Relaxed surfaces of Sc5Ta2B13 (Cmcm)

Miller indices refer to the conventional cell with roughly a = 3.4 Å, b = 74.0 Å, c = 3.1 Å. A slab's termination, or an adsorbate's site, needn't be the most stable one. Unless it was free, the lattice is the bulk crystal's, which may come from another functional.

A (1 13 1) slab (130 B, 50 Sc and 20 Ta atoms), relaxed in r2SCAN:
200
Lattice="4.6625 0 0 1.9552 39.7786 0 0 0 24.7031" pbc="T T F"
B 1.015 6.464 7.622
B 2.096 9.429 7.589
B 3.224 12.405 7.575
B 4.305 15.417 7.617
B 4.606 3.494 7.691
Sc 2.23 4.352 7.731
Sc 3.297 7.336 7.668
Sc 4.398 10.321 7.68
B 3.558 0.522 7.767
Sc 1.182 1.375 7.812
B 4.472 37.331 7.84
Ta 1.941 15.971 7.894
B 3.435 34.36 7.913
Sc 2.095 38.184 7.889
Ta 0.855 13.261 7.983
B 3.187 14.049 7.983
B 2.401 31.388 7.984
Sc 4.687 32.247 8.032
Sc 5.719 35.218 7.96
B 4.598 5.181 8.142
B 1.011 8.152 8.096
B 2.099 11.13 8.058
B 5.022 25.433 8.125
B 6.036 28.414 8.055
Sc 3.658 29.274 8.103
B 3.543 2.21 8.211
B 3.014 19.576 8.225
B 4.084 22.426 8.215
Sc 1.618 23.305 8.249
Sc 2.633 26.299 8.164
B 4.454 39.019 8.288
B 2.381 33.077 8.431
B 3.415 36.049 8.362
B 6.012 30.106 8.501
Ta 4.257 17.632 8.573
B 1.901 18.306 8.62
Ta 5.257 20.413 8.607
B 4.99 27.13 8.573
B 2.941 21.217 8.721
B 3.992 24.15 8.659
B 4.571 8.551 9.515
B 0.998 11.497 9.535
B 2.442 2.636 9.641
B 3.49 5.603 9.563
B 2.103 14.472 9.651
B 3.352 39.448 9.717
B 2.314 36.477 9.789
Sc 2.265 9.401 9.92
Ta 3.337 12.327 9.937
Ta 4.428 15.115 9.949
B 4.909 30.536 9.932
B 5.941 33.508 9.86
Sc 4.803 3.463 10.025
Sc 1.189 6.436 9.953
B 3.883 27.565 10.002
Sc 3.759 0.498 10.1
B 2.87 24.589 10.072
B 3.528 7.265 10.249
B 4.592 10.227 10.221
B 5.482 18.751 10.247
B 1.858 21.658 10.192
Sc 3.641 34.341 10.245
Sc 4.675 37.31 10.173
B 2.472 4.31 10.314
B 1.021 13.126 10.28
Sc 2.608 31.372 10.316
B 1.426 1.346 10.39
Sc 1.579 28.401 10.387
Sc 5.218 25.433 10.461
B 5.968 35.185 10.535
B 2.342 38.155 10.464
Ta 2.084 16.788 10.613
Ta 3.131 19.574 10.615
Sc 4.176 22.481 10.559
B 4.934 32.214 10.607
B 2.876 26.272 10.746
B 3.903 29.242 10.677
B 1.85 23.323 10.85
B 4.414 17.445 10.905
B 5.462 20.394 10.927
B 2.483 7.653 11.676
B 3.553 10.598 11.652
B 4.614 13.563 11.726
B 0.393 1.747 11.834
B 1.435 4.708 11.755
B 5.974 38.557 11.906
Sc 4.816 8.496 12.014
Ta 1.223 11.421 12.012
Ta 2.273 14.223 11.999
B 3.904 32.617 12.05
B 4.939 35.587 11.978
Sc 3.768 5.549 12.093
B 2.87 29.647 12.121
Sc 2.728 2.586 12.171
B 1.833 26.681 12.192
Sc 3.646 39.396 12.245
B 3.349 17.879 12.347
B 4.406 20.784 12.349
B 5.459 23.73 12.279
Sc 2.611 36.43 12.315
B 1.436 6.381 12.424
B 2.489 9.327 12.354
B 3.547 12.232 12.356
Sc 6.239 33.46 12.388
B 0.399 3.43 12.511
Sc 4.167 27.525 12.532
Sc 5.205 30.493 12.458
B 4.026 0.464 12.582
Sc 3.127 24.562 12.61
Ta 4.623 15.888 12.704
Ta 1.01 18.69 12.691
Sc 2.079 21.615 12.689
B 3.911 34.303 12.725
B 4.947 37.273 12.653
B 2.876 31.332 12.797
B 5.461 25.403 12.948
B 1.84 28.364 12.869
B 2.282 16.548 12.977
B 4.412 22.458 13.027
B 3.342 19.513 13.051
B 1.433 9.717 13.776
B 2.481 12.666 13.798
B 0.383 6.788 13.853
B 2.992 0.869 14.026
B 4.019 3.839 13.957
Sc 2.72 7.63 14.144
Ta 3.764 10.537 14.088
Ta 4.812 13.323 14.09
B 3.916 37.676 14.096
Sc 1.678 4.678 14.242
B 1.846 31.734 14.239
B 2.882 34.705 14.168
Sc 0.654 1.71 14.316
B 5.47 28.765 14.313
B 1.212 16.985 14.423
B 4.424 25.801 14.389
Sc 6.243 38.518 14.387
B 5.038 8.453 14.511
B 1.413 11.36 14.456
B 2.303 19.884 14.482
B 3.368 22.846 14.454
Sc 4.175 32.579 14.53
Sc 5.21 35.549 14.458
B 4.025 5.522 14.631
Sc 3.137 29.613 14.603
B 3.013 2.546 14.701
Sc 2.092 26.648 14.678
Ta 2.468 14.996 14.754
Ta 3.558 17.784 14.766
Sc 4.63 20.71 14.783
Sc 5.707 23.675 14.75
B 2.91 36.382 14.843
B 3.942 39.353 14.771
B 1.874 33.413 14.914
B 5.499 30.442 14.986
B 4.793 15.639 15.052
B 3.406 24.508 15.14
B 4.454 27.475 15.062
B 1.235 18.615 15.168
B 2.325 21.56 15.188
B 2.903 5.961 16.044
B 3.955 8.894 15.982
B 1.905 2.981 16.13
Ta 1.638 9.698 16.096
B 4.995 11.805 16.083
Ta 2.639 12.479 16.13
B 0.883 0.005 16.202
B 5.436 33.841 16.341
B 6.47 36.812 16.272
B 4.396 30.871 16.415
Sc 4.262 3.812 16.539
Sc 0.615 6.806 16.454
B 2.812 7.685 16.488
B 3.882 10.535 16.478
B 3.352 27.901 16.492
Sc 3.237 0.838 16.6
B 0.859 1.697 16.649
B 1.873 4.678 16.578
B 4.797 18.981 16.645
B 1.222 21.959 16.607
B 2.297 24.93 16.561
B 3.709 16.062 16.72
Ta 1.378 16.85 16.72
Sc 3.131 34.672 16.743
Sc 4.164 37.643 16.671
B 6.45 38.501 16.719
Ta 4.955 14.14 16.809
Sc 2.093 31.706 16.814
B 5.416 35.53 16.79
Sc 5.713 28.736 16.891
B 3.338 29.589 16.936
B 4.379 32.559 16.863
Sc 2.498 19.79 17.023
Sc 3.599 22.776 17.035
Sc 4.665 25.759 16.972
B 2.29 26.617 17.012
B 2.591 14.694 17.086
B 3.672 17.706 17.128
B 4.8 20.682 17.114
B 1.218 23.647 17.081

A (1 27 0) slab (130 B, 50 Sc and 20 Ta atoms), relaxed in r2SCAN with the first 66 atoms held:
200
Lattice="3.1247 0 0 0 59.4777 0 0 0 24.2972" pbc="T T F"
B 2.344 56.215 10.338
B 0.781 1.126 10.359
B 2.344 5.523 10.371
B 0.781 9.93 10.369
B 2.344 14.337 10.367
B 0.781 18.746 10.363
B 2.344 23.154 10.361
B 0.781 27.562 10.358
B 2.344 31.97 10.355
B 0.781 36.373 10.358
B 2.344 40.765 10.376
B 0.781 45.134 10.422
B 0.781 51.799 10.351
B 2.344 55.115 11.734
B 0.781 0.007 11.779
B 2.344 4.398 11.798
B 0.781 8.802 11.801
B 2.344 13.21 11.798
B 0.781 17.618 11.795
B 2.344 22.026 11.792
B 0.781 26.435 11.788
B 2.344 30.842 11.787
B 0.781 35.249 11.785
B 2.344 39.645 11.797
B 0.781 44.034 11.818
B 2.344 48.45 11.805
Ta 2.344 52.724 11.973
Sc 0.781 15.135 12.15
Sc 0.781 23.95 12.146
Sc 2.344 28.355 12.147
Sc 0.781 32.763 12.144
Sc 2.344 37.172 12.14
Sc 0.781 41.579 12.139
Ta 0.781 57.018 12.114
Sc 2.344 1.911 12.159
Sc 0.781 6.318 12.158
Sc 2.344 10.727 12.153
Sc 2.344 19.54 12.151
Ta 2.344 45.949 12.183
Ta 0.781 50.244 12.325
B 0.781 3.844 12.501
B 2.344 8.241 12.513
B 0.781 12.648 12.511
B 2.344 17.055 12.509
B 0.781 21.464 12.505
B 2.344 25.872 12.502
B 0.781 30.28 12.499
B 2.344 34.688 12.497
B 0.781 39.092 12.499
B 2.344 43.483 12.518
B 0.781 54.517 12.492
B 2.344 58.933 12.479
B 0.781 47.852 12.564
B 0.781 2.725 13.921
B 2.344 7.116 13.94
B 0.781 11.52 13.942
B 2.344 15.928 13.94
B 0.781 20.336 13.937
B 2.344 24.744 13.934
B 0.781 29.153 13.93
B 2.344 33.56 13.928
B 0.781 37.967 13.926
B 2.344 42.363 13.938
B 2.344 51.168 13.947
B 2.344 57.833 13.875
B 0.781 46.752 13.96
B 2.344 49.965 7.553
B 0.781 54.12 7.613
B 0.781 3.39 7.712
B 2.344 7.774 7.712
B 0.781 12.178 7.708
B 2.344 16.587 7.704
B 0.781 20.994 7.701
B 2.344 25.406 7.698
B 0.781 29.827 7.693
B 2.344 34.282 7.689
B 0.781 38.904 7.697
B 2.344 43.159 7.69
B 2.344 58.498 7.682
Sc 0.781 0.858 7.762
Sc 2.344 5.247 7.771
Sc 0.781 9.653 7.78
Sc 2.344 14.057 7.776
Sc 0.781 18.463 7.771
Sc 2.344 22.874 7.769
Sc 0.781 27.289 7.768
Sc 2.344 31.72 7.764
Sc 0.781 36.17 7.762
Sc 2.344 55.957 7.814
Ta 2.344 47.563 7.856
B 0.781 49.316 7.878
Ta 0.781 51.752 8
Ta 2.344 40.658 8.051
B 0.781 42.509 8.109
Ta 0.781 44.916 8.099
B 2.344 53.54 8.05
B 2.344 2.813 8.217
B 0.781 7.203 8.2
B 2.344 11.605 8.198
B 0.781 16.013 8.199
B 2.344 20.422 8.194
B 0.781 24.833 8.189
B 2.344 29.251 8.183
B 0.781 33.692 8.182
B 2.344 38.22 8.183
B 0.781 57.919 8.185
B 2.344 1.644 9.641
B 0.781 6.028 9.644
B 2.344 10.434 9.642
B 0.781 14.844 9.639
B 2.344 19.252 9.636
B 0.781 23.661 9.633
B 2.344 28.072 9.631
B 0.781 32.492 9.626
B 2.344 36.95 9.631
B 2.344 52.456 9.63
B 0.781 56.742 9.616
B 0.781 41.393 9.698
B 2.344 45.786 9.681
Ta 2.344 50.079 9.901
Sc 0.781 3.574 10.046
Sc 2.344 7.985 10.042
Sc 0.781 12.397 10.038
Sc 2.344 16.804 10.034
Sc 0.781 21.212 10.032
Sc 2.344 25.621 10.028
Sc 0.781 30.034 10.023
Sc 2.344 34.455 10.016
Sc 0.781 38.88 10.048
Ta 0.781 54.325 10.003
Sc 2.344 58.67 10.036
Ta 2.344 43.276 10.096
Ta 0.781 47.57 10.185
Ta 2.344 55.397 14.112
Ta 0.781 0.213 14.201
Sc 2.344 4.61 14.25
Sc 0.781 9.035 14.281
Sc 2.344 13.455 14.274
Sc 0.781 17.869 14.269
Sc 2.344 22.278 14.266
Sc 0.781 26.686 14.263
Sc 2.344 31.092 14.259
Sc 0.781 35.505 14.255
Sc 2.344 39.916 14.252
Sc 0.781 44.298 14.261
Ta 2.344 48.642 14.295
Ta 0.781 52.888 14.397
B 2.344 2.097 14.599
B 0.781 57.181 14.617
B 0.781 6.539 14.667
B 2.344 10.998 14.671
B 0.781 15.418 14.667
B 2.344 19.829 14.664
B 0.781 24.238 14.661
B 2.344 28.646 14.658
B 0.781 33.056 14.655
B 2.344 37.461 14.653
B 0.781 41.846 14.657
B 2.344 46.226 14.681
B 0.781 50.512 14.667
B 0.781 5.27 16.115
B 2.344 9.798 16.115
B 0.781 14.239 16.114
B 2.344 18.657 16.108
B 0.781 23.068 16.103
B 2.344 27.477 16.099
B 0.781 31.885 16.099
B 2.344 36.287 16.097
B 0.781 40.677 16.08
B 2.344 45.048 16.112
B 2.344 0.981 16.189
Ta 0.781 2.832 16.247
B 0.781 49.427 16.247
Ta 2.344 58.051 16.199
Ta 2.344 51.215 16.297
B 2.344 53.652 16.419
Ta 0.781 55.404 16.441
Sc 2.344 7.32 16.535
Sc 0.781 11.77 16.533
Sc 2.344 16.2 16.529
Sc 0.781 20.616 16.528
Sc 2.344 25.027 16.526
Sc 0.781 29.432 16.521
Sc 2.344 33.837 16.517
Sc 0.781 38.243 16.526
Sc 2.344 42.632 16.535
Sc 0.781 47.01 16.483
B 0.781 0.331 16.607
B 2.344 4.586 16.6
B 0.781 9.208 16.608
B 2.344 13.662 16.604
B 0.781 18.084 16.599
B 2.344 22.495 16.596
B 0.781 26.903 16.593
B 2.344 31.312 16.59
B 0.781 35.716 16.585
B 2.344 40.1 16.585
B 0.781 44.47 16.615
B 2.344 48.847 16.684
B 0.781 53.002 16.745

A (151) slab (130 B, 50 Sc and 20 Ta atoms), relaxed in r2SCAN:
200
Lattice="4.6625 0 0 -1.7586 37.2654 0 0 0 27.9506" pbc="T T F"
Sc 1.813 6.631 7.527
B 4.12 5.798 7.623
B 4.092 7.402 7.864
Sc 0.714 3.752 8.204
B 3.065 2.917 8.336
B 3.059 4.619 8.395
Sc 1.861 12.128 8.428
B -0.479 11.263 8.497
B -0.405 12.882 8.81
Sc 4.328 0.898 8.921
B 3.008 20.695 8.854
B 3.071 8.295 8.96
Sc 0.713 9.196 9.014
B 2.036 0.062 9.062
B 2.021 1.786 9.132
Ta 0.623 21.509 9.069
B 2.982 22.343 9.051
B 3.107 10.093 9.26
B -0.395 16.532 9.309
Ta 1.906 17.129 9.43
B 1.902 19.534 9.519
Sc 0.547 27.028 9.526
B 2.829 26.192 9.631
Sc 1.525 35.307 9.631
B 1.988 5.396 9.698
Ta -0.401 18.904 9.684
B -0.762 34.469 9.771
B -0.776 36.201 9.846
Sc 4.357 6.268 9.924
B 3.12 13.627 9.891
B 2.812 27.791 9.871
B 2.015 7.201 9.979
Ta 0.809 14.499 10.111
B 3.145 15.356 10.083
B 1.868 23.223 10.119
Sc -0.51 24.128 10.224
Sc 0.475 32.445 10.329
B 0.93 2.529 10.437
B 1.828 25.034 10.431
B 2.819 31.62 10.479
Sc 3.293 3.423 10.622
B 2.059 10.756 10.577
B 2.842 33.345 10.552
B 0.965 4.309 10.719
Sc -0.271 11.649 10.822
B 2.072 12.532 10.905
B 0.809 20.409 11.04
B 1.801 28.684 10.974
Sc -0.577 29.577 11.053
B 2.789 36.931 11.147
Ta 3.137 21.279 11.192
B 0.794 22.178 11.24
Sc 2.248 0.558 11.343
B 0.983 7.905 11.29
B 1.792 30.489 11.257
B 4.582 1.446 11.442
Sc 3.317 8.796 11.41
B 2.098 16.12 11.494
B 0.994 9.671 11.574
Ta -0.245 16.823 11.639
B 0.767 25.774 11.711
Ta 2.081 18.599 11.864
Sc 3.112 26.663 11.933
B 1.747 34.062 11.856
B -0.063 5.027 12.049
B -0.254 19.302 11.99
B 0.753 27.586 11.986
Sc -0.551 34.954 12.053
Sc 2.263 5.912 12.174
B 1.006 13.225 12.171
B 1.778 35.84 12.154
B -0.059 6.817 12.326
Ta 3.326 14.117 12.283
B 1.016 14.984 12.446
B -0.274 22.928 12.494
Sc 2.063 23.814 12.59
B 0.73 31.182 12.568
B -0.279 24.714 12.741
B 3.551 2.157 12.758
Sc 3.083 32.089 12.767
Sc 1.226 3.043 12.906
B -0.049 10.368 12.893
B 0.745 32.961 12.865
Sc 2.276 11.275 13.042
B 3.563 3.949 13.057
B -0.045 12.163 13.183
B 3.333 20.099 13.268
B -0.295 28.305 13.292
Ta 0.989 20.979 13.392
Sc 2.036 29.199 13.412
B 3.338 21.87 13.526
B 0.751 36.546 13.473
Sc 0.184 0.173 13.621
B 3.564 7.524 13.616
B -0.295 30.086 13.582
B -0.048 15.764 13.735
B 2.52 1.069 13.769
Sc 1.234 8.419 13.766
Ta 2.274 16.473 13.843
B 3.562 9.307 13.894
Ta -0.041 18.266 14.108
B 3.333 25.433 14.057
B 2.281 18.976 14.216
Sc 0.999 26.32 14.185
B -0.287 33.671 14.182
B 3.331 27.216 14.335
Sc 2.049 34.567 14.329
B 2.528 4.653 14.369
B 3.557 12.869 14.425
Sc 0.197 5.54 14.539
B -0.277 35.46 14.478
Ta 1.244 13.761 14.559
B 2.528 6.435 14.658
B 3.562 14.641 14.682
B 2.278 22.577 14.768
Sc -0.043 23.465 14.909
B -1.33 30.791 14.894
Sc 1.007 31.697 15.044
B 1.488 1.779 15.086
B 2.282 24.372 15.058
Sc 3.813 2.651 15.184
B 2.512 10.026 15.209
B -1.318 32.583 15.192
B 1.503 3.558 15.383
Sc 0.17 10.926 15.36
B 2.507 11.812 15.457
B 1.217 19.756 15.504
B 2.292 27.923 15.624
Ta 3.569 20.622 15.667
B 1.227 21.515 15.779
Sc -0.031 28.828 15.777
B -1.304 36.165 15.797
B 2.296 29.713 15.901
Sc 1.026 37.051 15.898
B 1.48 7.154 15.964
Sc 3.784 8.076 16.018
B 2.487 15.438 15.961
B 0.486 0.677 16.095
Ta 0.151 16.141 16.086
B 1.466 8.966 16.24
Ta 2.478 17.917 16.312
B 1.239 25.069 16.377
B 0.135 18.619 16.457
Sc -1.084 25.944 16.541
B 2.313 33.293 16.509
Sc -0.016 34.182 16.608
B 0.441 4.251 16.694
B 1.439 12.562 16.71
B 1.25 26.835 16.661
Ta 3.758 13.46 16.759
B 2.348 35.074 16.803
Sc 2.809 5.162 16.897
B 1.424 14.331 16.911
B 0.432 6.056 16.977
B 0.161 22.208 17.046
Sc 2.504 23.09 17.129
B 1.268 30.43 17.232
Sc -1.06 31.317 17.329
B 4.054 1.395 17.398
B 0.174 23.984 17.373
B 4.076 3.12 17.472
B 0.405 9.705 17.519
B 1.303 32.211 17.513
Sc 1.758 2.294 17.621
Sc 2.743 10.612 17.727
B 0.365 11.516 17.831
Ta 1.424 20.241 17.84
B -0.912 19.384 17.868
B 0.218 27.539 17.972
Sc 2.539 28.471 18.026
B 4.084 6.948 18.079
B -0.887 21.112 18.059
B 1.25 35.804 18.104
B 2.995 0.27 18.18
B 4.066 8.548 18.32
Ta 2.634 15.835 18.267
B 0.245 29.344 18.252
Sc -1.051 36.698 18.32
Sc 1.686 7.712 18.425
B 0.331 15.206 18.431
Ta 0.327 17.61 18.52
B 2.628 18.207 18.641
B -0.874 24.647 18.69
B 0.212 32.953 18.819
B 3.914 12.396 18.9
Ta 1.61 13.23 18.881
Sc 1.52 25.544 18.936
B 0.197 34.677 18.889
B -0.838 26.445 18.99
Sc 2.568 33.841 19.03
B 3.888 14.045 19.096
B 2.638 21.857 19.141
Sc 0.372 22.612 19.522
B 2.712 23.476 19.454
B -0.826 30.121 19.555
B -0.832 31.823 19.615
Sc 1.519 30.988 19.746
B 2.803 27.337 20.086
B 2.775 28.942 20.328
Sc 0.42 28.109 20.423

A (131) slab (130 B, 50 Sc and 20 Ta atoms), relaxed in r2SCAN:
200
Lattice="4.6625 0 0 0.8099 36.9757 0 0 0 26.4859" pbc="T T F"
Sc 1.813 6.739 7.461
B 4.12 5.912 7.605
B 4.096 7.526 7.752
Sc 1.561 35.457 7.846
B 3.005 20.84 7.927
Sc 1.863 12.269 8.023
B 2.979 22.497 8.026
B 3.873 34.627 7.991
B 4.187 11.411 8.145
Ta 0.621 21.667 8.094
B 3.844 36.241 8.137
Sc 5.199 27.194 8.216
Sc 0.703 3.904 8.299
B 3.053 4.788 8.449
B 4.259 13.046 8.359
B 2.824 26.364 8.371
B 3.028 3.096 8.496
B 2.808 27.976 8.518
B 4.267 16.715 8.636
Ta 1.905 17.318 8.72
B 1.9 19.725 8.67
Sc 5.124 32.624 8.687
B 3.074 8.48 8.788
Sc 0.716 9.382 8.792
B 2.81 33.504 8.836
Ta 4.259 19.104 8.866
B 2.785 31.813 8.882
B 3.11 10.291 8.981
B 1.864 23.437 9.04
Sc 4.147 24.347 9.089
B 2.007 0.209 9.187
Sc 4.294 1.106 9.198
B 1.822 25.262 9.242
B 2.012 2.019 9.363
B 3.121 13.853 9.393
B 3.145 15.588 9.481
Ta 0.809 14.736 9.56
B 1.788 28.926 9.57
Sc 4.07 29.821 9.59
B 1.992 5.629 9.702
B 1.776 30.73 9.742
Sc 4.36 6.511 9.878
B 2.016 7.447 9.872
B 0.808 20.686 10.126
B 1.747 34.345 10.09
Ta 3.134 21.562 10.227
B 0.79 22.463 10.22
B 2.061 11.032 10.253
Sc 4.113 35.228 10.265
B 1.765 36.163 10.26
Sc 4.394 11.938 10.442
B 2.074 12.822 10.472
B 0.76 26.075 10.475
B 0.959 2.8 10.62
Sc 3.105 26.976 10.644
B 0.744 27.895 10.641
Sc 3.308 3.715 10.754
B 0.976 4.599 10.791
B 2.098 16.436 10.841
Ta 4.417 17.146 10.944
B 0.723 31.516 11.004
B 0.988 8.229 11.137
Ta 2.08 18.93 11.061
B 4.406 19.64 11.144
Sc 3.072 32.437 11.139
Sc 3.322 9.128 11.201
B 0.737 33.317 11.177
B 0.997 10.009 11.313
B 4.385 23.286 11.427
Sc 2.057 24.175 11.469
B 5.397 36.958 11.521
Sc 2.256 0.875 11.584
B 4.378 25.082 11.567
B 4.59 1.778 11.694
B 1.008 13.59 11.694
Ta 3.328 14.487 11.751
B 1.017 15.361 11.862
B 4.36 28.697 11.901
Sc 2.029 29.596 11.969
B 4.608 5.399 12.068
Sc 2.272 6.296 12.138
B 4.359 30.496 12.078
B 4.611 7.206 12.238
B 3.331 20.512 12.371
Ta 0.986 21.397 12.44
B 3.335 22.294 12.521
B 4.37 34.119 12.454
Sc 2.031 35.018 12.523
B 4.617 10.785 12.587
B 4.369 35.93 12.624
Sc 2.28 11.698 12.681
B 4.621 12.592 12.768
B 3.328 25.879 12.837
Sc 0.992 26.772 12.911
B 3.558 2.568 12.955
B 3.325 27.676 13.007
Sc 1.235 3.473 13.051
B 3.571 4.381 13.146
B 4.616 16.218 13.101
Ta 2.275 16.931 13.165
Ta 4.62 18.736 13.321
B 3.324 31.285 13.34
B 2.28 19.449 13.385
Sc 0.998 32.193 13.435
B 3.571 7.99 13.479
B 3.338 33.098 13.531
Sc 1.241 8.895 13.575
B 3.568 9.787 13.649
B 2.274 23.074 13.718
Sc 4.616 23.968 13.805
B 2.278 24.882 13.899
B 3.337 36.712 13.862
Sc 0.202 0.648 13.963
B 2.525 1.548 14.032
B 3.56 13.372 13.965
Ta 1.247 14.269 14.046
B 3.564 15.155 14.115
B 2.284 28.461 14.248
Sc 4.623 29.371 14.348
B 2.537 5.171 14.408
B 2.288 30.267 14.418
Sc 0.204 6.07 14.517
B 2.536 6.97 14.585
B 1.216 20.306 14.624
Ta 3.568 21.179 14.734
B 1.225 22.076 14.792
B 2.306 33.888 14.792
B 2.517 10.585 14.919
Sc 4.64 34.791 14.902
Sc 4.838 11.492 15.017
B 2.309 35.685 14.965
B 2.511 12.381 15.059
B 1.236 25.657 15.173
B 1.496 2.35 15.309
Sc 3.823 3.23 15.347
B 2.49 16.027 15.342
Sc 3.574 26.539 15.285
B 1.245 27.437 15.349
Ta 4.816 16.736 15.425
B 1.509 4.151 15.482
Ta 2.478 18.521 15.542
B 4.797 19.23 15.644
B 1.257 31.067 15.695
Sc 3.587 31.951 15.732
B 1.489 7.772 15.845
Sc 3.79 8.69 15.842
B 1.274 32.866 15.866
B 1.473 9.592 16.011
B 4.822 22.845 16.014
Sc 2.502 23.729 16.043
Sc 2.782 0.439 16.221
B 4.834 24.634 16.233
B 1.278 36.48 16.226
B 1.443 13.203 16.266
Ta 3.761 14.104 16.259
B 0.486 1.321 16.396
B 1.425 14.981 16.36
B 4.879 28.219 16.614
Sc 2.536 29.155 16.608
B 0.457 4.936 16.744
B 4.903 30.037 16.784
Sc 2.825 5.845 16.895
B 0.445 6.74 16.916
Ta 1.424 20.931 16.926
B 3.75 20.078 17.005
B 3.775 21.813 17.093
B 4.884 33.648 17.123
B 0.411 10.405 17.243
Sc 2.602 34.561 17.288
B 4.889 35.458 17.299
Sc 2.748 11.32 17.397
B 0.369 12.229 17.446
B 3.786 25.375 17.505
B 4.086 2.163 17.65
B 4.11 3.853 17.603
Ta 2.637 16.562 17.62
Sc 1.517 26.285 17.694
B 3.822 27.187 17.698
Sc 1.772 3.043 17.799
B 4.995 15.941 17.816
Ta 4.99 18.348 17.766
B 2.629 18.952 17.85
B 4.087 7.691 17.968
B 3.842 30.878 18.037
B 3.867 32.571 17.99
B 4.071 9.303 18.115
B 2.636 22.621 18.127
Sc 1.53 31.763 18.187
Sc 1.696 8.473 18.27
B 2.709 24.256 18.341
B 3.861 36.401 18.348
Ta 1.611 14 18.392
B 3.023 1.04 18.495
B 3.916 13.17 18.46
Sc 5.033 23.397 18.462
Sc 0.672 0.209 18.64
B 3.89 14.827 18.559
B 2.8 28.14 18.734
B 2.776 29.754 18.88
Sc 5.082 28.928 19.025
